Relaxed structures from a DFT study of CH3CH2CH3 adsorbed on Ru(0001)

They can include metastable forms and reference structures, such as a clean host or a free molecule. Learned potentials proposed many of the starting structures, and made any amorphous part.

A slab (C3H8Ru64), relaxed in rev-vdW-DF2 with the first 32 atoms held:
75
Lattice="10.8425 0 0 -5.4212 9.3898 0 0 0 25" pbc="T T F"
Ru 0 1.565 6
Ru 2.711 1.565 6
Ru 5.421 1.565 6
Ru 8.132 1.565 6
Ru -1.355 3.912 6
Ru 1.355 3.912 6
Ru 4.066 3.912 6
Ru 6.777 3.912 6
Ru -2.711 6.26 6
Ru 0 6.26 6
Ru 2.711 6.26 6
Ru 5.421 6.26 6
Ru -4.066 8.607 6
Ru -1.355 8.607 6
Ru 1.355 8.607 6
Ru 4.066 8.607 6
Ru 1.355 0.783 8.138
Ru 4.066 0.783 8.138
Ru 6.777 0.783 8.138
Ru 9.487 0.783 8.138
Ru 0 3.13 8.138
Ru 2.711 3.13 8.138
Ru 5.421 3.13 8.138
Ru 8.132 3.13 8.138
Ru -1.355 5.477 8.138
Ru 1.355 5.477 8.138
Ru 4.066 5.477 8.138
Ru 6.777 5.477 8.138
Ru -2.711 7.825 8.138
Ru 0 7.825 8.138
Ru 2.711 7.825 8.138
Ru 5.421 7.825 8.138
Ru 0.005 1.562 10.271
Ru 2.719 1.562 10.271
Ru 5.426 1.56 10.271
Ru 8.14 1.56 10.271
Ru -1.347 3.908 10.27
Ru 1.362 3.908 10.267
Ru 4.072 3.907 10.271
Ru 6.783 3.908 10.267
Ru -2.704 6.258 10.269
Ru 0.008 6.256 10.269
Ru 2.717 6.256 10.268
Ru 5.428 6.257 10.271
Ru -4.059 8.602 10.271
Ru -1.349 8.604 10.267
Ru 1.362 8.603 10.268
Ru 4.074 8.604 10.267
Ru 1.356 0.78 12.348
Ru 4.081 0.781 12.333
Ru 6.781 0.78 12.333
Ru 9.48 0.78 12.331
Ru -0.006 3.137 12.328
Ru 2.72 3.14 12.334
Ru 5.425 3.129 12.333
Ru 8.136 3.128 12.333
Ru -1.351 5.477 12.332
Ru 1.357 5.476 12.332
Ru 4.068 5.478 12.332
Ru 6.779 5.477 12.333
Ru -2.705 7.811 12.329
Ru 0.003 7.822 12.332
Ru 2.716 7.825 12.334
Ru 5.419 7.815 12.332
H 1.366 0.791 14.476
H 3.813 0.696 15.14
H 2.52 2.95 15.142
C 1.695 0.978 15.544
H 0.791 2.967 15.567
H -2.466 8.583 15.562
C 3.018 0.27 15.781
C 1.753 2.477 15.783
H 0.888 0.515 16.136
H 3.343 0.39 16.826
H 2.022 2.696 16.829

A slab (C3H8Ru64), relaxed in rev-vdW-DF2 with the first 32 atoms held:
75
Lattice="10.8425 0 0 -5.4212 9.3898 0 0 0 25" pbc="T T F"
Ru 0 1.565 6
Ru 2.711 1.565 6
Ru 5.421 1.565 6
Ru 8.132 1.565 6
Ru -1.355 3.912 6
Ru 1.355 3.912 6
Ru 4.066 3.912 6
Ru 6.777 3.912 6
Ru -2.711 6.26 6
Ru 0 6.26 6
Ru 2.711 6.26 6
Ru 5.421 6.26 6
Ru -4.066 8.607 6
Ru -1.355 8.607 6
Ru 1.355 8.607 6
Ru 4.066 8.607 6
Ru 1.355 0.783 8.138
Ru 4.066 0.783 8.138
Ru 6.777 0.783 8.138
Ru 9.487 0.783 8.138
Ru 0 3.13 8.138
Ru 2.711 3.13 8.138
Ru 5.421 3.13 8.138
Ru 8.132 3.13 8.138
Ru -1.355 5.477 8.138
Ru 1.355 5.477 8.138
Ru 4.066 5.477 8.138
Ru 6.777 5.477 8.138
Ru -2.711 7.825 8.138
Ru 0 7.825 8.138
Ru 2.711 7.825 8.138
Ru 5.421 7.825 8.138
Ru 0.007 1.56 10.269
Ru 2.718 1.561 10.267
Ru 5.428 1.559 10.271
Ru 8.138 1.561 10.267
Ru -1.35 3.908 10.269
Ru 1.364 3.908 10.27
Ru 4.071 3.909 10.271
Ru 6.785 3.909 10.271
Ru -2.705 6.255 10.271
Ru 0.007 6.257 10.267
Ru 2.719 6.255 10.27
Ru 5.428 6.255 10.267
Ru -4.059 8.603 10.268
Ru -1.348 8.605 10.271
Ru 1.362 8.605 10.271
Ru 4.073 8.604 10.268
Ru 1.357 0.781 12.332
Ru 4.062 0.769 12.334
Ru 6.786 0.77 12.334
Ru 9.491 0.781 12.332
Ru 0.003 3.126 12.332
Ru 2.702 3.131 12.328
Ru 5.424 3.131 12.348
Ru 8.146 3.132 12.329
Ru -1.354 5.475 12.333
Ru 1.359 5.475 12.332
Ru 4.065 5.484 12.331
Ru 6.784 5.484 12.332
Ru -2.71 7.822 12.332
Ru 0.003 7.822 12.333
Ru 2.715 7.822 12.332
Ru 5.424 7.821 12.334
H 5.42 3.086 14.481
H 4.122 1.006 15.122
H 6.723 1.007 15.118
C 5.422 2.698 15.545
H 3.247 2.491 15.569
H 7.598 2.494 15.563
C 4.151 1.899 15.776
C 6.695 1.9 15.772
H 5.422 3.622 16.148
H 4.098 1.541 16.817
H 6.751 1.542 16.812

A slab (C3H8Ru64), relaxed in rev-vdW-DF2 with the first 32 atoms held:
75
Lattice="10.8425 0 0 -5.4212 9.3898 0 0 0 25" pbc="T T F"
Ru 0 1.565 6
Ru 2.711 1.565 6
Ru 5.421 1.565 6
Ru 8.132 1.565 6
Ru -1.355 3.912 6
Ru 1.355 3.912 6
Ru 4.066 3.912 6
Ru 6.777 3.912 6
Ru -2.711 6.26 6
Ru 0 6.26 6
Ru 2.711 6.26 6
Ru 5.421 6.26 6
Ru -4.066 8.607 6
Ru -1.355 8.607 6
Ru 1.355 8.607 6
Ru 4.066 8.607 6
Ru 1.355 0.783 8.138
Ru 4.066 0.783 8.138
Ru 6.777 0.783 8.138
Ru 9.487 0.783 8.138
Ru 0 3.13 8.138
Ru 2.711 3.13 8.138
Ru 5.421 3.13 8.138
Ru 8.132 3.13 8.138
Ru -1.355 5.477 8.138
Ru 1.355 5.477 8.138
Ru 4.066 5.477 8.138
Ru 6.777 5.477 8.138
Ru -2.711 7.825 8.138
Ru 0 7.825 8.138
Ru 2.711 7.825 8.138
Ru 5.421 7.825 8.138
Ru 0.006 1.561 10.27
Ru 2.718 1.56 10.268
Ru 5.429 1.561 10.27
Ru 8.139 1.56 10.27
Ru -1.349 3.908 10.268
Ru 1.362 3.91 10.27
Ru 4.073 3.911 10.27
Ru 6.784 3.908 10.268
Ru -2.704 6.255 10.269
Ru 0.008 6.257 10.268
Ru 2.718 6.254 10.271
Ru 5.427 6.257 10.268
Ru -4.061 8.603 10.269
Ru -1.347 8.603 10.269
Ru 1.36 8.605 10.271
Ru 4.075 8.604 10.27
Ru 1.36 0.78 12.331
Ru 4.067 0.78 12.331
Ru 6.774 0.792 12.332
Ru 9.497 0.791 12.333
Ru 0.002 3.131 12.332
Ru 2.714 3.129 12.333
Ru 5.424 3.131 12.332
Ru 8.135 3.128 12.333
Ru -1.351 5.477 12.334
Ru 1.352 5.467 12.331
Ru 4.074 5.468 12.331
Ru 6.777 5.477 12.334
Ru -2.708 7.823 12.332
Ru -0.009 7.819 12.33
Ru 2.713 7.822 12.348
Ru 5.436 7.82 12.33
H 2.705 7.856 14.464
H 6.832 0.526 15.186
H 9.425 0.522 15.189
C 2.705 8.204 15.542
H 0.53 8.412 15.559
H 4.88 8.406 15.561
C 1.433 8.995 15.799
C 3.978 8.991 15.8
H 2.703 7.258 16.108
H 1.373 9.302 16.855
H 4.038 9.297 16.857

A slab (C3H8Ru64), relaxed in rev-vdW-DF2 with the first 32 atoms held:
75
Lattice="10.8425 0 0 -5.4212 9.3898 0 0 0 25" pbc="T T F"
Ru 0 1.565 6
Ru 2.711 1.565 6
Ru 5.421 1.565 6
Ru 8.132 1.565 6
Ru -1.355 3.912 6
Ru 1.355 3.912 6
Ru 4.066 3.912 6
Ru 6.777 3.912 6
Ru -2.711 6.26 6
Ru 0 6.26 6
Ru 2.711 6.26 6
Ru 5.421 6.26 6
Ru -4.066 8.607 6
Ru -1.355 8.607 6
Ru 1.355 8.607 6
Ru 4.066 8.607 6
Ru 1.355 0.783 8.138
Ru 4.066 0.783 8.138
Ru 6.777 0.783 8.138
Ru 9.487 0.783 8.138
Ru 0 3.13 8.138
Ru 2.711 3.13 8.138
Ru 5.421 3.13 8.138
Ru 8.132 3.13 8.138
Ru -1.355 5.477 8.138
Ru 1.355 5.477 8.138
Ru 4.066 5.477 8.138
Ru 6.777 5.477 8.138
Ru -2.711 7.825 8.138
Ru 0 7.825 8.138
Ru 2.711 7.825 8.138
Ru 5.421 7.825 8.138
Ru 0.006 1.56 10.271
Ru 2.717 1.56 10.267
Ru 5.43 1.56 10.27
Ru 8.139 1.56 10.267
Ru -1.349 3.909 10.268
Ru 1.362 3.91 10.271
Ru 4.073 3.91 10.269
Ru 6.784 3.909 10.269
Ru -2.704 6.256 10.268
Ru 0.008 6.256 10.267
Ru 2.718 6.255 10.271
Ru 5.428 6.256 10.267
Ru -4.061 8.603 10.271
Ru -1.347 8.602 10.27
Ru 1.361 8.604 10.271
Ru 4.075 8.604 10.271
Ru 1.36 0.782 12.333
Ru 4.07 0.78 12.332
Ru 6.771 0.789 12.328
Ru 9.497 0.793 12.334
Ru 0.003 3.131 12.332
Ru 2.713 3.13 12.333
Ru 5.426 3.13 12.332
Ru 8.134 3.129 12.332
Ru -1.351 5.477 12.334
Ru 1.353 5.468 12.332
Ru 4.071 5.464 12.329
Ru 6.78 5.474 12.332
Ru -2.706 7.822 12.332
Ru -0.006 7.822 12.331
Ru 2.711 7.822 12.348
Ru 5.437 7.823 12.334
H 2.751 7.847 14.492
H 9.341 0.631 15.077
H 5.218 7.772 15.078
C 3.112 8.056 15.544
H 7.626 0.655 15.558
H 4.38 6.276 15.562
C 8.595 0.17 15.752
C 4.445 7.357 15.754
H 2.327 7.603 16.172
H 8.901 0.41 16.783
H 4.805 7.503 16.785

A slab (C3H8Ru64), relaxed in rev-vdW-DF2 with the first 32 atoms held:
75
Lattice="10.8425 0 0 -5.4212 9.3898 0 0 0 25" pbc="T T F"
Ru 0 1.565 6
Ru 2.711 1.565 6
Ru 5.421 1.565 6
Ru 8.132 1.565 6
Ru -1.355 3.912 6
Ru 1.355 3.912 6
Ru 4.066 3.912 6
Ru 6.777 3.912 6
Ru -2.711 6.26 6
Ru 0 6.26 6
Ru 2.711 6.26 6
Ru 5.421 6.26 6
Ru -4.066 8.607 6
Ru -1.355 8.607 6
Ru 1.355 8.607 6
Ru 4.066 8.607 6
Ru 1.355 0.783 8.138
Ru 4.066 0.783 8.138
Ru 6.777 0.783 8.138
Ru 9.487 0.783 8.138
Ru 0 3.13 8.138
Ru 2.711 3.13 8.138
Ru 5.421 3.13 8.138
Ru 8.132 3.13 8.138
Ru -1.355 5.477 8.138
Ru 1.355 5.477 8.138
Ru 4.066 5.477 8.138
Ru 6.777 5.477 8.138
Ru -2.711 7.825 8.138
Ru 0 7.825 8.138
Ru 2.711 7.825 8.138
Ru 5.421 7.825 8.138
Ru 0.008 1.561 10.266
Ru 2.718 1.559 10.271
Ru 5.428 1.561 10.267
Ru 8.139 1.56 10.269
Ru -1.347 3.908 10.27
Ru 1.36 3.91 10.271
Ru 4.074 3.909 10.271
Ru 6.782 3.908 10.27
Ru -2.703 6.256 10.267
Ru 0.008 6.255 10.271
Ru 2.718 6.255 10.266
Ru 5.427 6.255 10.271
Ru -4.059 8.605 10.271
Ru -1.349 8.606 10.271
Ru 1.363 8.604 10.269
Ru 4.072 8.604 10.268
Ru 1.352 0.769 12.333
Ru 4.075 0.77 12.333
Ru 6.779 0.782 12.332
Ru 9.49 0.782 12.332
Ru -0.009 3.131 12.329
Ru 2.713 3.131 12.348
Ru 5.436 3.131 12.329
Ru 8.134 3.127 12.332
Ru -1.351 5.475 12.333
Ru 1.354 5.485 12.331
Ru 4.074 5.486 12.331
Ru 6.778 5.475 12.333
Ru -2.708 7.823 12.333
Ru 0.004 7.823 12.333
Ru 2.713 7.821 12.334
Ru 5.422 7.823 12.332
H 2.711 3.139 14.459
H 1.406 1.1 15.215
H 4.006 1.095 15.219
C 2.708 2.81 15.543
H 0.533 2.612 15.565
H 4.883 2.605 15.573
C 1.433 2.029 15.813
C 3.98 2.025 15.817
H 2.709 3.768 16.091
H 1.372 1.739 16.874
H 4.036 1.734 16.878
